Relaxed crystal structures

ZnInON (Pmn21), relaxed in r2SCAN:
{"group": "Pmn2_1", "cell": {"a": 3.44, "b": 5.851, "c": 5.48}, "sites": [["In", "2a", 0, 0.0847, 0], ["N", "2a", 0, 0.096, 0.3868], ["Zn", "2a", 0, 0.4147, 0.4997], ["O", "2a", 0, 0.432, 0.8745]]}

Zn3SnO2N2 (Pm), relaxed in r2SCAN:
{"group": "Pm", "cell": {"a": 5.7, "b": 3.331, "c": 5.367, "beta": 89.91}, "sites": [["Sn", "1a", 0.085, 0, 0], ["N", "1a", 0.0944, 0, 0.3752], ["Zn", "1b", 0.9317, 0.5, 0.485], ["N", "1b", 0.9206, 0.5, 0.8608], ["Zn", "1a", 0.4259, 0, 0.4784], ["O", "1a", 0.4254, 0, 0.8709], ["Zn", "1b", 0.597, 0.5, -0.0009], ["O", "1b", 0.5907, 0.5, 0.3681]]}

Zn3SnO2N2 (Pm), relaxed in r2SCAN:
{"group": "Pm", "cell": {"a": 5.762, "b": 3.338, "c": 5.309, "beta": 89.87}, "sites": [["Sn", "1a", 0.085, 0, 0], ["O", "1a", 0.0718, 0, 0.3874], ["Zn", "1b", 0.8948, 0.5, 0.5133], ["N", "1b", 0.9059, 0.5, 0.8902], ["Zn", "1a", 0.4259, 0, 0.5204], ["N", "1a", 0.4181, 0, 0.8917], ["Zn", "1b", 0.5704, 0.5, 0.0047], ["O", "1b", 0.5752, 0.5, 0.3892]]}

ThUO2N2 (R-3m), relaxed in r2SCAN:
{"group": "R-3m", "cell": {"a": 3.987, "c": 17.817}, "sites": [["U", "3a", 0, 0, 0], ["Th", "3b", 0, 0, 0.5], ["N", "6c", 0, 0, 0.1118], ["O", "6c", 0, 0, 0.3648]]}

ThUO2N2 (R-3m), relaxed in r2SCAN:
{"group": "R-3m", "cell": {"a": 3.799, "c": 19.322}, "sites": [["U", "3a", 0, 0, 0], ["Th", "3b", 0, 0, 0.5], ["O", "6c", 0, 0, 0.1215], ["N", "6c", 0, 0, 0.3694]]}
